Relaxed surfaces of CsScW2O8 (P-3m1)

Miller indices refer to the conventional cell with roughly a = 5.9 Å, c = 8.0 Å. A slab's termination, or an adsorbate's site, needn't be the most stable one. Unless it was free, the lattice is the bulk crystal's, which may come from another functional.

A (0001) slab (4 Cs, 32 O, 4 Sc and 8 W atoms), relaxed in r2SCAN:
48
Lattice="5.858 0 0 0 10.1464 0 0 0 32.5683" pbc="T T F"
Cs 0 10.135 8.408
O 0 3.01 8.687
O 2.929 8.76 8.755
W 0 3.3 10.402
W 2.929 8.521 10.489
O 1.464 4.201 10.882
O 4.394 4.201 10.882
O 2.929 6.789 10.892
O 0 1.671 11.148
O 1.452 9.314 11.109
O 4.406 9.314 11.109
Sc 2.929 5.05 12.062
Sc 0 0.003 12.391
O 1.473 5.901 13.333
O 4.385 5.901 13.333
O 2.929 3.375 13.355
O 1.461 0.829 13.602
O 4.397 0.829 13.602
O 0 8.44 13.558
W 0 6.693 13.959
W 2.929 1.74 14.075
O 0 6.547 15.694
O 2.929 1.901 15.803
Cs 2.929 5.103 16.198
Cs 0 10.116 16.371
O 0 3.173 16.765
O 2.929 8.673 16.874
W 0 3.333 18.493
W 2.929 8.526 18.609
O 1.468 4.244 18.966
O 4.39 4.244 18.966
O 2.929 6.78 19.01
O 0 1.699 19.213
O 1.456 9.318 19.235
O 4.402 9.318 19.235
Sc 2.929 5.07 20.177
Sc 0 0.024 20.506
O 2.929 3.402 21.421
O 1.477 5.906 21.46
O 4.381 5.906 21.46
O 1.465 0.872 21.687
O 4.393 0.872 21.687
O 0 8.431 21.676
W 0 6.699 22.079
W 2.929 1.773 22.166
O 0 6.46 23.813
O 2.929 2.063 23.882
Cs 2.929 5.085 24.16

A (0001) slab (2 Cs, 16 O, 2 Sc and 4 W atoms), relaxed in r2SCAN with the first 11 atoms held:
24
Lattice="5.858 0 0 -2.929 5.0732 0 0 0 32.0537" pbc="T T F"
O 1.457 0.841 13.474
O 4.401 0.841 13.474
O 2.929 3.39 13.474
W 2.929 1.691 14.031
O 2.929 1.691 15.77
Cs 0 0 16.284
O 0 3.382 16.799
W 0 3.382 18.537
O 0 1.683 19.094
O -1.472 4.232 19.094
O 1.472 4.232 19.094
Cs 0 0 8.406
O 0 3.382 8.696
W 0 3.382 10.459
O 0 1.676 10.978
O -1.478 4.235 10.978
O 1.478 4.235 10.978
Sc 0 0 12.355
Sc 0 0 20.461
O 1.47 0.848 21.552
O 4.389 0.848 21.552
O 2.929 3.376 21.552
W 2.929 1.691 22.163
O 2.929 1.691 23.88

A (10-12) slab (4 Cs, 32 O, 4 Sc and 8 W atoms), relaxed in r2SCAN with the first 20 atoms held:
48
Lattice="5.858 0 0 0 12.9794 0 0 0 29.2849" pbc="T T F"
O 1.472 10.108 12.618
O 4.386 10.108 12.618
W 0 9.097 12.713
Cs 0 5.048 13.061
Sc 2.929 11.537 13.061
W 0 0.999 13.408
O 1.472 12.966 13.503
O 4.386 12.966 13.503
O 0 8.116 14.208
O 2.929 4.047 14.517
O 0 2.083 14.767
O 2.929 10.993 15.077
O 1.457 6.142 15.782
O 4.401 6.142 15.782
W 2.929 5.131 15.877
Cs 2.929 1.082 16.224
Sc 0 7.571 16.224
W 2.929 10.012 16.572
O 1.457 9 16.666
O 4.401 9 16.666
O 2.929 11.73 8.334
O 2.929 6.038 8.806
O 1.451 1.023 9.335
O 4.407 1.023 9.335
W 2.929 0.018 9.508
Cs 2.929 8.806 9.849
Sc 0 2.378 9.933
O 1.427 3.827 9.978
O 4.431 3.827 9.978
W 2.929 4.844 10.07
O 2.929 12.182 11.106
O 0 8.032 11.336
O 2.929 5.717 11.591
O 0 1.991 11.909
O 2.929 4.139 17.376
O 0 0.413 17.694
O 2.929 11.077 17.948
O 0 6.927 18.179
W 0 1.285 19.215
O 1.502 2.302 19.306
O 4.356 2.302 19.306
Sc 2.929 3.751 19.352
Cs 0 10.303 19.436
W 0 6.111 19.777
O 1.478 5.106 19.95
O 4.38 5.106 19.95
O 0 0.091 20.479
O 0 7.379 20.951
